Relaxed structures: P4/mmm NbIr(101) on Pnma GdScO3(110)

4 cells of NbIr(101) on 1 of GdScO3(110), with [1-1-1] along [001]; the film is strained by +0.2% and −2.9% in the plane and +1.3% along its normal. The learned potential PET-MAD placed the film on the substrate, for up to three pairs of terminations. DFT then relaxed up to 6 Å on each side of the interface, with the rest of the substrate held and the rest of the film rigid, and the same atoms of each slab alone.

The interface (16 Gd, 24 Ir, 24 Nb, 48 O and 16 Sc atoms), relaxed in r2SCAN+rVV10:
128
Lattice="5.4513 0 0 0 9.773 0 0 0 46.08" pbc="T T F"
Gd 5.375 0.521 7.062
O 0.87 8.329 7.149
O 3.296 0.3 7.234
O 4.714 2.641 7.559
Sc 2.9 2.1 8.23
Sc 0.083 6.921 8.258
O 1.106 0.939 8.806
Gd 2.503 8.824 8.927
O 2.061 3.769 9.002
O 4.594 5.444 9.318
O 1.663 6.761 9.387
Gd 0.001 3.383 9.524
O 4.682 8.322 9.452
O 3.759 1.384 9.884
Sc 2.783 5.214 10.292
Sc 5.447 0.323 10.519
O 1.646 9.017 11.019
O 0.696 2.107 11.338
Gd 0.11 6.95 11.319
O 3.778 3.768 11.513
O 1.114 4.98 11.63
O 3.432 6.636 11.82
Gd 2.821 1.779 11.896
O 4.394 9.528 12.165
Sc 0 3.542 12.706
Sc 2.726 8.429 12.706
O 1.041 7.361 13.306
O 2.046 0.432 13.625
Gd 2.626 5.353 13.577
O 4.41 2.096 13.827
O 1.685 3.303 13.907
O 4.771 4.967 14.109
Gd 5.352 0.046 14.157
O 3.767 7.811 14.428
Sc 2.726 1.857 15.028
Sc 0 6.743 15.028
O 1.685 5.675 15.629
Gd 0.1 3.667 15.9
O 0.68 8.519 15.947
O 3.767 0.41 16.149
O 1.041 1.617 16.23
O 3.406 3.281 16.432
Gd 2.825 8.133 16.48
O 4.41 6.126 16.751
Sc 0 0.171 17.351
Sc 2.726 5.057 17.351
O 1.041 3.989 17.952
Gd 2.626 1.981 18.223
O 2.046 6.834 18.27
O 4.41 8.498 18.472
O 1.685 9.704 18.553
O 4.771 1.595 18.755
Gd 5.352 6.447 18.802
O 3.767 4.44 19.074
Sc 0 3.372 19.674
Sc 2.726 8.258 19.674
O 1.629 2.275 20.296
Gd 0.105 0.263 20.562
O 0.686 5.117 20.624
O 3.848 6.841 20.751
O 1.08 8.029 20.907
O 3.38 9.703 21.006
Gd 2.862 4.846 21.135
O 4.351 2.768 21.332
Sc 2.741 1.66 21.869
Sc 0.042 6.564 22.108
O 1.112 0.648 22.676
Gd 2.645 8.439 22.853
O 4.375 5.062 22.96
O 1.895 6.295 23.031
O 2.111 3.385 23.226
Gd 5.333 2.995 23.342
O 4.758 8.02 23.334
O 3.913 0.96 23.48
Sc 2.876 5.061 24.294
Sc 5.404 9.572 24.398
Gd 2.61 1.782 25.037
O 1.898 9.096 24.985
O 4.077 3.61 25.13
O 0.411 1.67 25.222
Nb 4.463 3.958 27.049
Nb 1.836 8.834 26.975
Nb 0.278 1.542 27.253
Nb 3.239 6.385 27.375
Ir 1.719 3.955 27.511
Ir 0.499 6.42 27.452
Ir 4.542 8.844 27.466
Ir 3.066 1.443 27.663
Ir 1.118 0.289 29.548
Ir 2.5 7.658 29.538
Ir 5.173 2.776 29.572
Ir 3.829 5.172 29.59
Nb 3.869 0.219 29.818
Nb 2.413 2.755 29.805
Nb 1.08 5.218 29.751
Nb 5.255 7.582 29.756
Ir 2.514 1.178 32.005
Nb 5.239 1.176 32.005
Ir 1.151 3.621 32.005
Nb 3.876 3.62 32.005
Nb 2.514 6.063 32.005
Ir 5.239 6.064 32.005
Nb 1.151 8.506 32.005
Ir 3.876 8.508 32.005
Nb 1.234 2.04 34.329
Ir 3.959 2.042 34.329
Ir 2.597 4.485 34.329
Nb 5.322 4.484 34.329
Ir 1.234 6.928 34.329
Nb 3.959 6.927 34.329
Nb 2.597 9.37 34.329
Ir 5.322 9.372 34.329
Nb 4.013 0.508 36.588
Nb 2.65 2.951 36.588
Nb 1.287 5.395 36.588
Nb 5.376 7.838 36.588
Ir 1.272 0.469 36.799
Ir 5.36 2.913 36.799
Ir 3.997 5.356 36.799
Ir 2.634 7.799 36.799
Ir 3.364 1.728 38.864
Ir 2.001 4.171 38.864
Ir 0.638 6.614 38.864
Ir 4.727 9.057 38.864
Nb 0.636 1.728 39.052
Nb 4.724 4.171 39.052
Nb 3.361 6.614 39.052
Nb 1.998 9.057 39.052

The strained slab of P4/mmm NbIr(101) alone (24 Ir and 24 Nb atoms), relaxed in r2SCAN+rVV10:
48
Lattice="5.4513 0 0 0 9.773 0 0 0 25.6" pbc="T T F"
Nb 0.354 1.445 6.89
Nb 4.442 3.889 6.89
Nb 3.08 6.332 6.89
Nb 1.717 8.775 6.89
Ir 3.072 1.436 7.146
Ir 1.709 3.879 7.146
Ir 0.346 6.322 7.146
Ir 4.434 8.766 7.146
Ir 1.123 0.282 9.182
Ir 5.212 2.726 9.182
Ir 3.849 5.169 9.182
Ir 2.486 7.612 9.182
Nb 3.85 0.258 9.404
Nb 2.487 2.701 9.404
Nb 1.124 5.144 9.404
Nb 5.212 7.588 9.404
Ir 2.521 1.152 11.638
Nb 5.246 1.151 11.638
Ir 1.158 3.595 11.638
Nb 3.884 3.594 11.638
Nb 2.521 6.037 11.638
Ir 5.247 6.039 11.638
Nb 1.158 8.48 11.638
Ir 3.884 8.482 11.638
Nb 1.241 2.014 13.962
Ir 3.967 2.016 13.962
Ir 2.604 4.46 13.962
Nb 5.329 4.458 13.962
Ir 1.241 6.903 13.962
Nb 3.967 6.901 13.962
Nb 2.604 9.344 13.962
Ir 5.33 9.346 13.962
Nb 4.02 0.483 16.22
Nb 2.657 2.926 16.22
Nb 1.295 5.369 16.22
Nb 5.383 7.812 16.22
Ir 1.279 0.444 16.431
Ir 5.367 2.887 16.431
Ir 4.004 5.33 16.431
Ir 2.642 7.774 16.431
Ir 3.371 1.702 18.497
Ir 2.008 4.145 18.497
Ir 0.645 6.589 18.497
Ir 4.734 9.032 18.497
Nb 0.643 1.702 18.684
Nb 4.731 4.145 18.684
Nb 3.368 6.588 18.684
Nb 2.006 9.032 18.684

The interface (16 Gd, 24 Ir, 24 Nb, 48 O and 16 Sc atoms), relaxed in r2SCAN+rVV10:
128
Lattice="5.4513 0 0 0 9.773 0 0 0 46.08" pbc="T T F"
O 0.707 5.683 6.977
Gd 2.661 5.279 7.543
O 3.465 7.31 7.511
O 3.905 3.259 7.692
Sc 5.277 6.836 8.228
Sc 2.583 2.095 8.519
O 1.358 0.517 8.727
O 1.79 3.822 9.19
Gd 2.694 8.535 9.204
O 4.29 5.502 9.454
Gd 5.114 3.49 9.605
O 1.557 6.651 9.558
O 4.806 8.36 9.723
O 3.841 1.464 9.928
Sc 0.119 0.343 10.474
Sc 2.611 5.218 10.648
O 1.7 9.027 11.21
O 0.758 2.154 11.361
Gd 0.074 7.066 11.456
O 3.744 3.739 11.649
O 1.027 5.046 11.891
Gd 2.862 1.687 12.032
O 3.398 6.632 11.989
O 4.422 9.542 12.277
Sc 0 3.542 12.871
Sc 2.726 8.429 12.871
O 1.041 7.361 13.471
Gd 2.626 5.353 13.743
O 2.046 0.432 13.79
O 4.41 2.096 13.992
O 1.685 3.303 14.073
Gd 5.352 0.046 14.322
O 4.771 4.967 14.275
O 3.767 7.811 14.593
Sc 2.726 1.857 15.194
Sc 0 6.743 15.194
O 1.685 5.675 15.794
Gd 0.1 3.667 16.066
O 0.68 8.519 16.113
O 3.767 0.41 16.315
O 1.041 1.617 16.396
O 3.406 3.281 16.598
Gd 2.825 8.133 16.645
O 4.41 6.126 16.916
Sc 0 0.171 17.517
Sc 2.726 5.057 17.517
O 1.041 3.989 18.117
Gd 2.626 1.981 18.388
O 2.046 6.834 18.436
O 4.41 8.498 18.638
O 1.685 9.704 18.718
O 4.771 1.595 18.92
Gd 5.352 6.447 18.968
O 3.767 4.44 19.239
Sc 0 3.372 19.84
Sc 2.726 8.258 19.84
O 1.66 2.288 20.526
O 0.678 5.134 20.741
Gd 0.13 0.324 20.761
O 3.762 6.811 20.925
O 1.061 8.031 21.055
Gd 2.828 4.722 21.323
O 3.425 9.64 21.305
O 4.382 2.749 21.483
Sc 5.451 6.556 22.062
Sc 2.813 1.623 22.282
O 1.137 0.615 22.917
O 4.36 5.132 23.06
Gd 2.634 8.229 23.068
O 2.179 3.413 23.218
O 1.666 6.153 23.287
Gd 0.002 3.066 23.413
O 4.836 8.077 23.522
O 4.101 1.282 23.834
Sc 5.394 9.744 24.528
Sc 2.995 4.744 24.604
Gd 0.201 6.552 25.06
O 1.659 8.631 25.069
O 4.922 4.213 25.279
O 3.413 6.541 25.361
Nb 2.058 8.915 27.002
Nb 4.864 4.025 27.258
Nb 3.346 6.546 27.343
Nb 0.86 1.561 27.463
Ir 4.78 8.933 27.536
Ir 3.535 1.59 27.57
Ir 2.139 4.043 27.601
Ir 0.68 6.451 27.741
Ir 1.488 0.39 29.642
Ir 0.165 2.879 29.665
Ir 4.204 5.293 29.673
Ir 2.81 7.781 29.659
Nb 4.2 0.422 29.849
Nb 2.913 2.79 29.866
Nb 1.498 5.249 29.926
Nb 0.051 7.773 29.886
Nb 0.168 1.291 32.102
Ir 2.894 1.293 32.102
Ir 1.531 3.736 32.102
Nb 4.257 3.735 32.102
Ir 0.168 6.18 32.102
Nb 2.894 6.178 32.102
Nb 1.531 8.621 32.102
Ir 4.257 8.623 32.102
Nb 1.614 2.155 34.426
Ir 4.34 2.157 34.426
Nb 0.251 4.599 34.426
Ir 2.977 4.6 34.426
Ir 1.614 7.044 34.426
Nb 4.34 7.042 34.426
Ir 0.251 9.487 34.426
Nb 2.977 9.485 34.426
Nb 4.393 0.623 36.685
Nb 3.03 3.067 36.685
Nb 1.667 5.51 36.685
Nb 0.305 7.953 36.685
Ir 1.652 0.585 36.896
Ir 0.289 3.028 36.896
Ir 4.377 5.471 36.896
Ir 3.014 7.915 36.896
Ir 3.744 1.843 38.961
Ir 2.381 4.286 38.961
Ir 1.018 6.729 38.961
Ir 5.107 9.173 38.961
Nb 1.016 1.843 39.149
Nb 5.104 4.286 39.149
Nb 3.741 6.729 39.149
Nb 2.378 9.172 39.149
